Relaxed surfaces of NaCo3O6 (Cmcm)

Miller indices refer to the conventional cell with roughly a = 8.4 Å, b = 4.9 Å, c = 10.9 Å. A slab's termination, or an adsorbate's site, needn't be the most stable one. Unless it was free, the lattice is the bulk crystal's, which may come from another functional.

A (001) slab with O added as an adsorbate (12 Co, 4 Na and 25 O atoms), relaxed in RPBE with the first 27 atoms held:
41
Lattice="4.9434 0 0 0 8.532 0 0 0 26.3994" pbc="T T F"
Na 1.676 0 6.495
O 3.301 0 8.1
O 0.832 1.409 8.079
O 3.29 2.835 8.09
O 0.812 4.266 8.093
O 3.29 5.697 8.09
O 0.832 7.123 8.079
Co 4.936 2.842 9.026
Co 2.466 4.266 9.015
Co 4.936 5.689 9.026
Co 0.006 0 9.083
Co 2.475 1.439 9.074
Co 2.475 7.093 9.074
O 1.658 0 10.027
O 4.115 1.417 10.026
O 1.633 2.864 10.007
O 4.132 4.266 9.987
O 1.633 5.668 10.007
O 4.115 7.115 10.026
Na 0.817 4.266 11.932
Na 3.289 0 11.969
O 1.661 0 13.913
O 4.105 1.402 13.893
O 1.644 2.849 13.874
O 4.13 4.266 13.873
O 1.644 5.683 13.874
O 4.105 7.13 13.893
Co 4.938 2.81 14.834
Co 2.505 4.266 14.81
Co 4.938 5.722 14.834
Co 4.932 0 14.885
Co 2.461 1.42 14.877
Co 2.461 7.112 14.877
O 3.281 0 15.81
O 0.813 1.424 15.798
O 3.308 2.855 15.799
O 3.308 5.677 15.799
O 0.813 7.108 15.798
O 0.85 4.266 15.871
O 0.875 4.266 17.271
Na 3.362 4.266 17.673

A (001) slab with Cl added as an adsorbate (1 Cl, 12 Co, 4 Na and 24 O atoms, net moment 1 μB), relaxed in RPBE with the first 27 atoms held:
41
Lattice="4.9434 0 0 0 8.532 0 0 0 26.3994" pbc="T T F"
Na 1.676 0 6.495
O 3.301 0 8.1
O 0.832 1.409 8.079
O 3.29 2.835 8.09
O 0.812 4.266 8.093
O 3.29 5.697 8.09
O 0.832 7.123 8.079
Co 4.936 2.842 9.026
Co 2.466 4.266 9.015
Co 4.936 5.689 9.026
Co 0.006 0 9.083
Co 2.475 1.439 9.074
Co 2.475 7.093 9.074
O 1.658 0 10.027
O 4.115 1.417 10.026
O 1.633 2.864 10.007
O 4.132 4.266 9.987
O 1.633 5.668 10.007
O 4.115 7.115 10.026
Na 0.817 4.266 11.932
Na 3.289 0 11.969
O 1.661 0 13.913
O 4.105 1.402 13.893
O 1.644 2.849 13.874
O 4.13 4.266 13.873
O 1.644 5.683 13.874
O 4.105 7.13 13.893
Co 2.477 4.266 14.84
Co 4.941 0 14.887
Co 2.468 1.43 14.884
Co 4.942 2.838 14.857
Co 4.942 5.694 14.857
Co 2.468 7.102 14.884
O 3.288 0 15.795
O 0.821 1.429 15.79
O 3.302 2.865 15.812
O 0.828 4.266 15.762
O 3.302 5.667 15.812
O 0.821 7.103 15.79
Na 3.414 4.265 18.126
Cl 0.942 4.265 19.128

A (001) slab (12 Co, 4 Na and 24 O atoms), relaxed in RPBE with the first 27 atoms held:
40
Lattice="4.9434 0 0 0 8.532 0 0 0 26.3994" pbc="T T F"
Na 1.676 0 6.495
O 3.301 0 8.1
O 0.832 1.409 8.079
O 3.29 2.835 8.09
O 0.812 4.266 8.093
O 3.29 5.697 8.09
O 0.832 7.123 8.079
Co 4.936 2.842 9.026
Co 2.466 4.266 9.015
Co 4.936 5.689 9.026
Co 0.006 0 9.083
Co 2.475 1.439 9.074
Co 2.475 7.093 9.074
O 1.658 0 10.027
O 4.115 1.417 10.026
O 1.633 2.864 10.007
O 4.132 4.266 9.987
O 1.633 5.668 10.007
O 4.115 7.115 10.026
Na 0.817 4.266 11.932
Na 3.289 0 11.969
O 1.661 0 13.913
O 4.105 1.402 13.893
O 1.644 2.849 13.874
O 4.13 4.266 13.873
O 1.644 5.683 13.874
O 4.105 7.13 13.893
Co 0.003 2.827 14.826
Co 2.479 4.266 14.818
Co 0.003 5.705 14.826
Co 4.938 0 14.885
Co 2.465 1.423 14.874
Co 2.465 7.109 14.874
O 3.285 0 15.808
O 0.819 1.431 15.81
O 3.304 2.857 15.821
O 0.83 4.266 15.801
O 3.304 5.675 15.821
O 0.819 7.101 15.81
Na 4.149 4.265 17.405
